Relaxed structures: P21/m ZrSe3(001) on P63/mmc CuAlO2(10-10)

3 cells of ZrSe3(001) on 2 of CuAlO2(10-10), with [100] along [1-210]; the film is strained by +4.6% and +0.1% in the plane and −0.4% along its normal. The learned potential PET-MAD placed the film on the substrate, for up to three pairs of terminations. DFT then relaxed up to 6 Å on each side of the interface, with the rest of the substrate held and the rest of the film rigid, and the same atoms of each slab alone.

The interface (32 Al, 32 Cu, 64 O, 54 Se and 18 Zr atoms), relaxed in r2SCAN+rVV10:
200
Lattice="5.667 0 0 0 11.297 0 0 0 60.48" pbc="T T F"
Cu 0 2.819 7.141
Cu 2.834 2.819 7.141
O 0 0.961 7.17
O 2.833 0.961 7.17
O 2.831 4.678 7.172
O 5.665 4.678 7.172
Al 1.416 0.203 7.989
Al 4.25 0.203 7.989
Al 1.415 5.437 7.988
Al 4.249 5.437 7.988
O 2.831 6.596 8.698
O 5.665 6.596 8.698
O 2.833 10.343 8.7
O 5.666 10.343 8.7
Cu 2.831 8.469 8.798
Cu 5.665 8.469 8.798
O 1.417 0.965 9.676
O 4.251 0.965 9.676
Cu 1.416 2.822 9.674
Cu 4.249 2.822 9.674
O 1.416 4.679 9.676
O 4.249 4.679 9.676
Al 2.833 5.67 10.434
Al 5.666 5.67 10.434
Al 0 11.273 10.435
Al 2.833 11.273 10.435
O 1.416 6.624 11.247
O 4.25 6.624 11.247
Cu 1.418 8.472 11.239
Cu 4.251 8.472 11.239
O 1.417 10.319 11.249
O 4.251 10.319 11.249
O 0 0.956 12.08
O 2.834 0.956 12.08
Cu 0.001 2.824 12.077
Cu 2.834 2.824 12.077
O 2.833 4.691 12.079
O 5.666 4.691 12.079
Al 1.417 0 12.897
Al 4.25 0 12.897
Al 1.417 5.649 12.897
Al 4.25 5.649 12.897
O 0 6.611 13.715
O 2.834 6.611 13.715
Cu 0 8.473 13.715
Cu 2.834 8.473 13.715
O 0 10.334 13.715
O 2.834 10.334 13.715
O 1.417 0.963 14.533
O 4.25 0.963 14.533
Cu 1.417 2.824 14.533
Cu 4.25 2.824 14.533
O 1.417 4.686 14.533
O 4.25 4.686 14.533
Al 0 0 15.351
Al 2.834 0 15.351
Al 0 5.649 15.351
Al 2.834 5.649 15.351
O 1.417 6.611 16.169
O 4.25 6.611 16.169
Cu 1.417 8.473 16.169
Cu 4.25 8.473 16.169
O 1.417 10.334 16.169
O 4.25 10.334 16.169
O 0 0.963 16.987
O 2.834 0.963 16.987
Cu 0 2.824 16.987
Cu 2.834 2.824 16.987
O 0 4.686 16.987
O 2.834 4.686 16.987
Al 1.417 0 17.805
Al 4.25 0 17.805
Al 1.417 5.649 17.805
Al 4.25 5.649 17.805
O 0 6.611 18.623
O 2.834 6.611 18.623
Cu 0 8.473 18.623
Cu 2.834 8.473 18.623
O 0 10.334 18.623
O 2.834 10.334 18.623
O 1.417 0.963 19.441
O 4.25 0.963 19.441
Cu 1.417 2.824 19.441
Cu 4.25 2.824 19.441
O 1.417 4.686 19.441
O 4.25 4.686 19.441
Al 0 0 20.259
Al 2.834 0 20.259
Al 0 5.649 20.259
Al 2.834 5.649 20.259
O 1.417 6.605 21.075
O 4.25 6.605 21.074
Cu 1.417 8.473 21.079
Cu 4.25 8.473 21.078
O 1.417 10.341 21.076
O 4.25 10.34 21.074
O 0 0.977 21.903
O 2.833 0.977 21.904
Cu 0 2.824 21.905
Cu 2.834 2.824 21.905
O 0 4.672 21.904
O 2.833 4.672 21.904
Al 1.417 0.024 22.717
Al 4.25 0.025 22.714
Al 1.417 5.625 22.717
Al 4.251 5.625 22.714
O 2.836 6.613 23.476
O 5.665 6.613 23.476
Cu 2.835 8.473 23.485
Cu 5.666 8.473 23.485
O 2.836 10.333 23.476
O 5.665 10.333 23.476
Cu 1.417 2.825 24.341
Cu 4.25 2.825 24.343
O 1.417 0.963 24.436
O 4.25 0.96 24.437
O 1.417 4.686 24.436
O 4.25 4.69 24.437
Al 2.837 5.831 25.151
Al 5.664 5.831 25.15
Al 2.837 11.116 25.151
Al 5.664 11.116 25.151
O 1.417 6.614 25.927
Cu 1.417 8.474 25.948
O 1.417 10.333 25.928
O 4.251 6.606 25.964
Cu 4.251 8.473 25.987
O 4.251 10.341 25.964
Se 0.244 0.959 28.387
Se 2.591 0.954 28.386
Se 0.243 4.701 28.389
Se 2.59 4.695 28.385
Se 0.223 8.477 28.479
Se 2.61 8.473 28.476
Zr 1.419 2.827 30.035
Zr 1.418 6.597 30.046
Zr 1.418 10.354 30.045
Se 4.248 2.827 30.932
Se 4.248 6.589 30.935
Se 4.248 10.362 30.935
Se 1.417 0.949 32.007
Se 1.418 4.705 32.007
Se 1.418 8.476 32.022
Zr 4.246 0.944 32.903
Zr 4.246 4.71 32.903
Zr 4.246 8.476 32.903
Se 5.429 2.9 34.528
Se 5.429 6.665 34.528
Se 5.429 10.431 34.528
Se 3.092 2.759 34.568
Se 3.092 6.525 34.568
Se 3.092 10.29 34.568
Se 4.607 0.873 37.828
Se 1.278 1.018 37.784
Se 4.607 4.639 37.828
Se 1.278 4.784 37.784
Se 4.607 8.405 37.828
Se 1.278 8.549 37.784
Zr 0.125 2.827 39.453
Zr 0.125 6.592 39.453
Zr 0.125 10.358 39.453
Se 2.953 2.828 40.361
Se 2.953 6.594 40.361
Se 2.953 10.359 40.361
Se 0.126 0.945 41.421
Se 0.126 4.71 41.421
Se 0.126 8.476 41.421
Zr 2.956 0.944 42.331
Zr 2.956 4.71 42.331
Zr 2.956 8.476 42.331
Se 1.802 2.759 43.997
Se 4.139 2.9 43.957
Se 1.802 6.525 43.997
Se 4.139 6.665 43.957
Se 1.802 10.29 43.997
Se 4.139 10.431 43.957
Se 5.654 1.018 47.212
Se 5.654 4.784 47.212
Se 5.654 8.549 47.212
Se 3.316 0.873 47.256
Se 3.316 4.639 47.256
Se 3.316 8.405 47.256
Zr 4.501 2.827 48.881
Zr 4.501 6.592 48.881
Zr 4.501 10.358 48.881
Se 1.667 2.828 49.799
Se 1.667 6.594 49.799
Se 1.667 10.359 49.799
Se 4.501 0.943 50.841
Se 4.501 4.708 50.841
Se 4.501 8.474 50.841
Zr 1.658 0.945 51.768
Zr 1.658 4.71 51.768
Zr 1.658 8.476 51.768
Se 0.486 2.836 53.4
Se 2.829 2.821 53.403
Se 0.486 6.601 53.4
Se 2.829 6.587 53.403
Se 0.486 10.367 53.4
Se 2.829 10.352 53.403

The strained slab of P21/m ZrSe3(001) alone (54 Se and 18 Zr atoms), relaxed in r2SCAN+rVV10:
72
Lattice="5.667 0 0 0 11.297 0 0 0 38.4" pbc="T T F"
Se 0.235 0.949 6.714
Se 2.585 0.94 6.711
Se 0.235 4.715 6.714
Se 2.585 4.706 6.711
Se 0.235 8.48 6.714
Se 2.585 8.472 6.711
Zr 1.412 2.827 8.341
Zr 1.412 6.593 8.341
Zr 1.412 10.359 8.341
Se 4.242 2.827 9.241
Se 4.242 6.593 9.241
Se 4.242 10.359 9.241
Se 1.412 0.945 10.315
Se 1.412 4.71 10.315
Se 1.412 8.476 10.315
Zr 4.241 0.945 11.211
Zr 4.241 4.71 11.211
Zr 4.241 8.476 11.211
Se 5.424 2.9 12.836
Se 5.424 6.666 12.836
Se 5.424 10.431 12.836
Se 3.087 2.76 12.876
Se 3.087 6.525 12.876
Se 3.087 10.291 12.876
Se 4.601 0.874 16.136
Se 1.272 1.018 16.092
Se 4.601 4.639 16.136
Se 1.272 4.784 16.092
Se 4.601 8.405 16.136
Se 1.272 8.55 16.092
Zr 0.119 2.827 17.761
Zr 0.119 6.593 17.761
Zr 0.119 10.359 17.761
Se 2.947 2.829 18.669
Se 2.947 6.594 18.669
Se 2.947 10.36 18.669
Se 0.12 0.945 19.729
Se 0.12 4.711 19.729
Se 0.12 8.477 19.729
Zr 2.95 0.945 20.639
Zr 2.95 4.71 20.639
Zr 2.95 8.476 20.639
Se 1.796 2.76 22.305
Se 4.133 2.9 22.265
Se 1.796 6.525 22.305
Se 4.133 6.666 22.265
Se 1.796 10.291 22.305
Se 4.133 10.431 22.265
Se 5.649 1.018 25.52
Se 5.649 4.784 25.52
Se 5.649 8.55 25.52
Se 3.31 0.874 25.564
Se 3.31 4.639 25.564
Se 3.31 8.405 25.564
Zr 4.495 2.827 27.189
Zr 4.495 6.593 27.189
Zr 4.495 10.359 27.189
Se 1.661 2.829 28.107
Se 1.661 6.594 28.107
Se 1.661 10.36 28.107
Se 4.496 0.943 29.149
Se 4.496 4.709 29.149
Se 4.496 8.475 29.149
Zr 1.653 0.945 30.076
Zr 1.653 4.711 30.076
Zr 1.653 8.476 30.076
Se 0.481 2.836 31.708
Se 2.823 2.822 31.711
Se 0.481 6.602 31.708
Se 2.823 6.587 31.711
Se 0.481 10.367 31.708
Se 2.823 10.353 31.711
